Relaxed structures from a DFT study of these cases:
- RuO4 adsorbed on a full inhibitor layer of butylamine (bound by BuNH2 → C4H10N* + ½ H2; 5.6 per nm²) on bare TiN(100)
- the reaction RuO4 → RuO3* + O* at a full inhibitor layer of butylamine (bound by BuNH2 → C4H10N* + ½ H2; 5.6 per nm²) on bare TiN(100)
- RuO4 adsorbed on a full inhibitor layer of butylamine (bound by BuNH2 → C4H10N* + ½ H2; 5.6 per nm²), less one molecule per cell, on bare TiN(100)

They can include metastable forms and reference structures, such as a clean host or a free molecule. Learned potentials proposed many of the starting structures, and made any amorphous part.

A slab (C36H90N89O4RuTi80, net moment 1.9 μB), relaxed in r2SCAN+rVV10 with the first 80 atoms held:
300
Lattice="13.3585 0 0 0 13.3585 0 0 0 27.5" pbc="T T F"
N 0 0 6
N 6.679 0 6
Ti 4.676 0.668 6
Ti 11.355 0.668 6
N 2.672 1.336 6
N 9.351 1.336 6
Ti 0.668 2.004 6
Ti 7.347 2.004 6
N 5.343 2.672 6
N 12.023 2.672 6
Ti 3.34 3.34 6
Ti 10.019 3.34 6
N 1.336 4.008 6
N 8.015 4.008 6
Ti 6.011 4.676 6
Ti 12.691 4.676 6
N 4.008 5.343 6
N 10.687 5.343 6
Ti 2.004 6.011 6
Ti 8.683 6.011 6
N 0 6.679 6
N 6.679 6.679 6
Ti 4.676 7.347 6
Ti 11.355 7.347 6
N 2.672 8.015 6
N 9.351 8.015 6
Ti 0.668 8.683 6
Ti 7.347 8.683 6
N 5.343 9.351 6
N 12.023 9.351 6
Ti 3.34 10.019 6
Ti 10.019 10.019 6
N 1.336 10.687 6
N 8.015 10.687 6
Ti 6.011 11.355 6
Ti 12.691 11.355 6
N 4.008 12.023 6
N 10.687 12.023 6
Ti 2.004 12.691 6
Ti 8.683 12.691 6
Ti 0 0 8.112
Ti 6.679 0 8.112
N 4.676 0.668 8.112
N 11.355 0.668 8.112
Ti 2.672 1.336 8.112
Ti 9.351 1.336 8.112
N 0.668 2.004 8.112
N 7.347 2.004 8.112
Ti 5.343 2.672 8.112
Ti 12.023 2.672 8.112
N 3.34 3.34 8.112
N 10.019 3.34 8.112
Ti 1.336 4.008 8.112
Ti 8.015 4.008 8.112
N 6.011 4.676 8.112
N 12.691 4.676 8.112
Ti 4.008 5.343 8.112
Ti 10.687 5.343 8.112
N 2.004 6.011 8.112
N 8.683 6.011 8.112
Ti 0 6.679 8.112
Ti 6.679 6.679 8.112
N 4.676 7.347 8.112
N 11.355 7.347 8.112
Ti 2.672 8.015 8.112
Ti 9.351 8.015 8.112
N 0.668 8.683 8.112
N 7.347 8.683 8.112
Ti 5.343 9.351 8.112
Ti 12.023 9.351 8.112
N 3.34 10.019 8.112
N 10.019 10.019 8.112
Ti 1.336 10.687 8.112
Ti 8.015 10.687 8.112
N 6.011 11.355 8.112
N 12.691 11.355 8.112
Ti 4.008 12.023 8.112
Ti 10.687 12.023 8.112
N 2.004 12.691 8.112
N 8.683 12.691 8.112
N 0 0.001 10.231
N 6.685 0.001 10.248
Ti 4.698 0.688 10.245
Ti 11.359 0.681 10.231
N 9.342 1.341 10.245
Ti 0.655 2.012 10.228
Ti 7.32 2.016 10.245
N 12.02 2.678 10.248
Ti 3.366 3.324 10.242
Ti 10.015 3.339 10.238
N 1.344 4.004 10.249
N 8.016 4.009 10.249
Ti 6.005 4.645 10.244
Ti 12.685 4.685 10.232
N 4.009 5.336 10.25
N 10.684 5.343 10.237
Ti 2.008 6.007 10.228
Ti 8.684 6.015 10.229
N 6.677 6.671 10.243
N 13.356 6.671 10.249
Ti 4.673 7.337 10.227
Ti 11.349 7.349 10.234
N 2.67 8.013 10.234
N 9.347 8.015 10.244
Ti 0.652 8.638 10.219
Ti 7.337 8.689 10.229
N 5.347 9.35 10.246
N 12.023 9.352 10.236
Ti 3.374 10 10.216
Ti 10.017 10.006 10.229
N 1.332 10.683 10.247
N 8.016 10.688 10.235
Ti 6.012 11.361 10.222
Ti 12.647 11.372 10.225
N 4.01 12.028 10.233
N 10.679 12.025 10.25
Ti 2.021 12.731 10.207
Ti 8.693 12.691 10.23
N 2.676 1.344 10.258
N 5.343 2.671 10.285
Ti 13.351 0.002 12.22
Ti 9.353 1.342 12.23
Ti 1.33 4.009 12.228
Ti 10.688 5.345 12.224
Ti 6.681 6.695 12.224
Ti 2.664 8.014 12.22
Ti 12.023 9.348 12.227
Ti 1.328 10.687 12.211
Ti 8.015 10.672 12.221
Ti 4.003 12.008 12.22
N 4.688 0.636 12.31
N 11.353 0.675 12.319
N 0.666 2.01 12.311
N 7.365 2.005 12.315
N 10.022 3.342 12.337
N 6.03 4.686 12.31
N 12.686 4.672 12.34
N 2 6.01 12.299
N 8.691 6.032 12.311
N 11.358 7.348 12.313
N 4.675 7.354 12.304
N 7.338 8.684 12.331
N 3.317 10.017 12.347
N 10.016 10.009 12.319
N 6.016 11.354 12.309
N 1.996 12.664 12.273
N 8.69 12.685 12.318
N 3.311 3.342 12.365
N 0.668 8.684 12.365
N 12.695 11.356 12.362
Ti 2.65 1.297 12.578
Ti 5.346 2.66 12.596
Ti 12.029 2.667 12.618
Ti 8.021 4.042 12.618
Ti 4.004 5.375 12.607
Ti 0.005 6.685 12.609
Ti 9.351 8.021 12.596
Ti 5.329 9.375 12.584
Ti 10.684 12.025 12.582
Ti 6.697 13.326 12.601
N 2.651 0.884 14.438
O 5.35 2.677 14.406
N 6.862 0.022 14.497
N 12.132 2.572 14.522
N 8.115 4.188 14.509
N 4.138 5.568 14.469
N 0.064 6.582 14.513
N 9.399 8.026 14.496
N 5.312 9.479 14.49
N 10.661 12.055 14.499
H 3.6 12.351 14.452
H 1.188 11.871 14.64
H 8.818 0.699 14.781
H 5.54 7.074 14.791
H 0.554 3.58 14.943
H 9.916 5.184 14.884
H 12.778 5.918 14.938
H 11.394 2.056 14.997
H 7.276 3.923 15.024
H 3.583 4.89 15.005
H 8.689 7.465 14.96
H 1.645 7.829 15.04
H 4.478 9.133 14.959
H 11.019 9.246 14.959
H 7.005 10.581 15.003
H 9.806 11.802 14.987
H 12.44 13.02 14.973
H 2.526 1.653 15.101
C 2.965 12.999 15.098
H 6.013 13.262 15.05
H 7.566 1.865 15.201
C 7.824 0.8 15.257
C 5.125 6.201 15.319
C 13.2 2.905 15.444
C 9.193 4.532 15.412
C 10.385 8.489 15.447
C 11.753 12.283 15.419
H 5.954 5.512 15.515
C 1.034 7.031 15.49
C 6.32 9.85 15.461
C 1.747 12.197 15.529
H 12.353 11.366 15.563
H 0.421 2.008 15.708
H 9.764 3.635 15.697
H 1.738 6.224 15.741
H 11.059 7.669 15.737
H 6.94 8.98 15.731
H 2.83 10.384 15.935
H 3.598 13.196 15.967
O 3.147 3.318 16.076
H 1.079 12.881 16.058
Ru 4.778 2.672 16.185
H 12.114 4.469 16.408
H 8.21 6.17 16.412
H 9.241 10.023 16.43
C 2.069 11.007 16.425
H 3.882 7.504 16.502
H 13.187 8.468 16.535
H 1.175 10.38 16.516
H 5.283 11.434 16.477
H 10.778 0.391 16.642
C 7.922 0.389 16.723
C 12.689 3.586 16.708
C 8.704 5.226 16.677
C 4.545 6.644 16.658
C 9.755 9.093 16.698
C 5.713 10.455 16.721
C 0.386 7.554 16.767
C 11.294 12.793 16.777
H 8.542 12.852 16.821
O 4.874 1.085 16.868
O 5.89 3.757 16.952
H 3.913 5.832 17.039
H 4.875 9.823 17.041
H 6.919 0.122 17.062
H 7.916 4.606 17.115
H 13.001 6.82 17.106
H 8.972 8.412 17.054
H 11.969 2.914 17.199
H 1.202 4.539 17.171
H 10.544 12.097 17.172
H 10.555 6.141 17.314
H 6.305 7.708 17.299
H 13.139 0.323 17.438
H 9.465 1.779 17.351
H 7.824 2.387 17.476
H 2.173 8.471 17.531
H 11.546 10.002 17.474
H 7.575 11.142 17.534
C 8.441 1.497 17.631
H 1.537 2.114 17.725
C 0.422 3.982 17.7
C 9.78 5.481 17.722
C 5.602 6.971 17.703
C 10.747 9.337 17.826
C 2.543 11.42 17.814
H 3.435 12.046 17.772
C 12.411 12.947 17.798
H 6.179 6.064 17.898
C 1.379 7.811 17.892
C 6.694 10.595 17.876
H 12.949 11.995 17.883
H 10.278 4.535 17.961
H 11.237 8.391 18.079
H 1.87 6.869 18.158
H 7.049 9.602 18.172
H 1.769 11.991 18.332
C 1.059 2.803 18.424
H 13.348 4.667 18.438
H 2.78 10.549 18.43
H 8.665 7.011 18.787
H 4.421 8.4 18.84
H 5.743 12.306 18.807
H 0.285 9.396 18.893
H 9.614 10.876 18.866
H 0.313 2.253 19.003
C 9.202 6.083 18.997
C 5.004 7.489 19.003
H 11.394 0.979 19.116
C 8.387 1.097 19.098
H 1.836 3.141 19.112
C 0.732 8.425 19.125
C 10.101 9.92 19.075
C 6.092 11.307 19.079
C 11.909 0.017 19.169
H 8.933 0.167 19.278
H 7.352 0.938 19.406
H 4.334 6.746 19.443
H 8.49 5.395 19.459
H 13.296 7.782 19.515
H 9.337 9.246 19.469
H 5.238 10.754 19.476
H 11.204 12.647 19.575
H 8.816 1.866 19.745
H 9.981 6.305 19.729
H 5.778 7.718 19.74
H 12.733 0.117 19.879
H 1.46 8.576 19.924
H 10.839 10.084 19.864
H 6.823 11.414 19.884

A slab (C36H90N89O4RuTi80, net moment 1.9 μB), relaxed in r2SCAN+rVV10 with the first 80 atoms held:
300
Lattice="13.3585 0 0 0 13.3585 0 0 0 27.5" pbc="T T F"
N 0 0 6
N 6.679 0 6
Ti 4.676 0.668 6
Ti 11.355 0.668 6
N 2.672 1.336 6
N 9.351 1.336 6
Ti 0.668 2.004 6
Ti 7.347 2.004 6
N 5.343 2.672 6
N 12.023 2.672 6
Ti 3.34 3.34 6
Ti 10.019 3.34 6
N 1.336 4.008 6
N 8.015 4.008 6
Ti 6.011 4.676 6
Ti 12.691 4.676 6
N 4.008 5.343 6
N 10.687 5.343 6
Ti 2.004 6.011 6
Ti 8.683 6.011 6
N 0 6.679 6
N 6.679 6.679 6
Ti 4.676 7.347 6
Ti 11.355 7.347 6
N 2.672 8.015 6
N 9.351 8.015 6
Ti 0.668 8.683 6
Ti 7.347 8.683 6
N 5.343 9.351 6
N 12.023 9.351 6
Ti 3.34 10.019 6
Ti 10.019 10.019 6
N 1.336 10.687 6
N 8.015 10.687 6
Ti 6.011 11.355 6
Ti 12.691 11.355 6
N 4.008 12.023 6
N 10.687 12.023 6
Ti 2.004 12.691 6
Ti 8.683 12.691 6
Ti 0 0 8.112
Ti 6.679 0 8.112
N 4.676 0.668 8.112
N 11.355 0.668 8.112
Ti 2.672 1.336 8.112
Ti 9.351 1.336 8.112
N 0.668 2.004 8.112
N 7.347 2.004 8.112
Ti 5.343 2.672 8.112
Ti 12.023 2.672 8.112
N 3.34 3.34 8.112
N 10.019 3.34 8.112
Ti 1.336 4.008 8.112
Ti 8.015 4.008 8.112
N 6.011 4.676 8.112
N 12.691 4.676 8.112
Ti 4.008 5.343 8.112
Ti 10.687 5.343 8.112
N 2.004 6.011 8.112
N 8.683 6.011 8.112
Ti 0 6.679 8.112
Ti 6.679 6.679 8.112
N 4.676 7.347 8.112
N 11.355 7.347 8.112
Ti 2.672 8.015 8.112
Ti 9.351 8.015 8.112
N 0.668 8.683 8.112
N 7.347 8.683 8.112
Ti 5.343 9.351 8.112
Ti 12.023 9.351 8.112
N 3.34 10.019 8.112
N 10.019 10.019 8.112
Ti 1.336 10.687 8.112
Ti 8.015 10.687 8.112
N 6.011 11.355 8.112
N 12.691 11.355 8.112
Ti 4.008 12.023 8.112
Ti 10.687 12.023 8.112
N 2.004 12.691 8.112
N 8.683 12.691 8.112
N 6.687 0.001 10.247
Ti 4.676 0.628 10.223
Ti 11.377 0.665 10.227
N 9.357 1.335 10.24
Ti 0.647 1.972 10.227
Ti 7.342 2.01 10.226
N 5.342 2.663 10.236
N 12.021 2.678 10.249
Ti 10.017 3.345 10.226
Ti 3.348 3.351 10.218
N 1.332 3.999 10.234
N 8.013 4.007 10.244
Ti 6.011 4.677 10.225
Ti 12.691 4.686 10.224
N 4.008 5.343 10.237
N 10.685 5.345 10.234
Ti 2.003 6.01 10.21
Ti 8.681 6.009 10.229
N 6.679 6.679 10.231
N 13.357 6.681 10.248
Ti 4.675 7.341 10.216
Ti 11.346 7.343 10.228
N 2.674 8.023 10.237
N 9.346 8.014 10.247
Ti 0.667 8.681 10.232
Ti 7.347 8.683 10.234
N 5.345 9.349 10.243
N 12.025 9.358 10.244
Ti 3.351 10.048 10.237
Ti 10.02 10.012 10.229
N 1.334 10.684 10.242
N 8.01 10.688 10.244
Ti 5.994 11.362 10.232
Ti 12.695 11.39 10.246
N 10.687 12.022 10.248
Ti 8.69 12.687 10.235
N 2.673 1.335 10.256
N 4.004 12.02 10.254
Ti 1.999 12.673 10.264
N 0.005 13.357 10.262
Ti 9.352 1.345 12.214
Ti 5.348 2.688 12.217
Ti 1.342 4.016 12.205
Ti 10.676 5.356 12.221
Ti 6.671 6.661 12.214
Ti 2.68 7.989 12.215
Ti 12 9.331 12.22
Ti 8.021 10.68 12.228
N 4.691 0.69 12.306
N 11.338 0.698 12.314
N 0.681 2.043 12.292
N 7.352 2.014 12.321
N 3.341 3.347 12.308
N 10.007 3.349 12.306
N 5.996 4.676 12.337
N 2.011 6.003 12.294
N 8.672 5.996 12.322
N 4.681 7.331 12.285
N 11.34 7.35 12.326
N 0.662 8.667 12.337
N 3.355 9.97 12.304
N 10.012 9.989 12.313
N 12.644 11.336 12.331
N 6.037 11.354 12.297
N 2.017 12.692 12.341
N 8.7 12.69 12.337
Ti 2.704 1.36 12.402
N 12.693 4.69 12.357
N 7.335 8.673 12.353
Ti 6.702 0.026 12.589
Ti 13.304 0.047 12.626
Ti 12.008 2.713 12.583
Ti 8.019 4.004 12.604
Ti 3.99 5.353 12.58
Ti 0.008 6.66 12.602
Ti 9.347 8.013 12.613
Ti 5.34 9.317 12.585
Ti 4.077 12.008 12.611
Ti 10.682 12 12.627
Ti 1.329 10.636 12.685
O 0.191 0.041 14.342
O 3.981 12.139 14.349
O 1.434 10.806 14.384
N 6.719 0.005 14.494
N 2.645 1.418 14.496
N 12.022 2.654 14.49
N 8.023 3.943 14.512
N 3.88 5.519 14.48
N 0.119 6.731 14.515
N 9.33 7.913 14.519
N 5.228 9.463 14.476
N 10.623 11.984 14.521
H 1.8 1.931 14.74
Ru 2.083 12.79 14.661
H 4.314 2.678 14.85
H 4.311 9.81 14.756
H 11.448 1.901 14.867
H 7.294 3.367 14.929
H 2.957 5.467 14.905
H 8.479 7.506 14.901
H 9.71 12.253 14.879
H 5.88 12.921 14.878
H 0.344 3.765 15.007
H 5.565 6.652 14.978
H 1.733 8.008 14.957
H 0.178 8.778 15.032
H 8.506 0.909 15.071
H 9.662 5.092 15.071
H 12.982 6.072 15.107
H 6.93 10.556 15.073
H 11.109 8.754 15.195
H 12.51 11.437 15.214
C 0.688 7.835 15.274
C 3.732 1.888 15.364
C 4.888 5.912 15.442
C 7.703 0.29 15.504
C 12.993 3.062 15.476
C 8.976 4.357 15.517
C 6.213 9.814 15.479
H 4.408 1.054 15.556
C 10.298 8.115 15.572
C 11.518 11.66 15.616
H 5.519 5.054 15.718
H 6.821 8.934 15.737
H 0.214 2.188 15.813
H 9.607 3.511 15.829
H 10.78 7.163 15.858
H 8.186 12.718 15.857
H 12.047 0.3 16.13
H 11.159 10.759 16.131
H 6.687 1.942 16.435
H 2.567 3.338 16.421
H 11.829 4.625 16.4
H 3.752 7.446 16.417
O 2.117 12.775 16.407
H 7.814 5.901 16.468
H 9.291 9.741 16.542
H 5.006 11.289 16.459
C 11.628 12.785 16.639
C 7.14 0.99 16.734
C 3.173 2.454 16.662
C 12.388 3.732 16.707
C 8.311 4.965 16.748
C 4.279 6.525 16.695
C 5.569 10.389 16.733
C 0.663 7.659 16.781
C 9.674 8.749 16.81
H 10.623 13.054 16.994
H 6.32 0.378 17.132
H 2.499 1.702 17.088
H 11.652 3.047 17.148
H 7.51 4.289 17.079
H 3.522 5.831 17.084
H 1.293 6.812 17.075
H 12.998 7.412 17.092
H 8.796 8.156 17.1
H 4.824 9.67 17.099
H 0.537 9.775 17.139
H 2.157 9.151 17.206
H 4.936 3.546 17.256
H 0.83 4.744 17.287
H 9 1.826 17.42
H 6.058 7.501 17.405
H 0.122 12.065 17.436
C 1.124 8.923 17.497
H 7.345 11.362 17.462
H 10.1 5.835 17.556
C 4.225 2.834 17.694
C 0.077 4.095 17.749
H 11.559 9.325 17.675
C 8.18 1.218 17.823
C 5.295 6.813 17.79
C 6.561 10.696 17.845
C 12.52 12.423 17.819
C 9.277 5.2 17.901
H 4.803 1.944 17.957
H 5.82 5.886 18.044
C 10.624 8.852 17.996
H 8.626 0.256 18.1
H 0.61 3.189 18.054
H 7.074 9.775 18.144
H 13.32 1.032 18.175
H 9.734 4.246 18.185
H 10.896 7.844 18.332
H 12.066 11.606 18.392
C 12.774 0.261 18.725
H 3.031 4.323 18.734
H 12.342 5.709 18.705
H 7.146 2.846 18.822
H 4.123 8.321 18.823
H 9.767 10.652 18.843
H 5.377 12.253 18.783
H 8.173 6.799 18.873
C 3.616 3.427 18.958
C 12.852 4.781 18.976
C 4.662 7.397 19.045
C 1.018 8.812 19.011
H 11.838 0.701 19.084
C 7.603 1.884 19.065
C 8.623 5.834 19.121
C 5.896 11.331 19.059
C 10.027 9.637 19.156
H 13.34 8.643 19.318
H 2.946 2.71 19.438
H 1.612 7.977 19.39
H 6.828 1.259 19.517
H 12.124 4.135 19.474
H 7.83 5.196 19.519
H 3.945 6.695 19.479
H 9.115 9.162 19.525
H 1.367 9.723 19.501
H 5.151 10.659 19.491
H 0.017 13.349 19.595
H 4.386 3.704 19.682
H 0.271 5.03 19.701
H 8.372 2.06 19.819
H 5.412 7.621 19.806
H 6.623 11.57 19.838
H 9.349 6 19.919
H 10.727 9.714 19.99
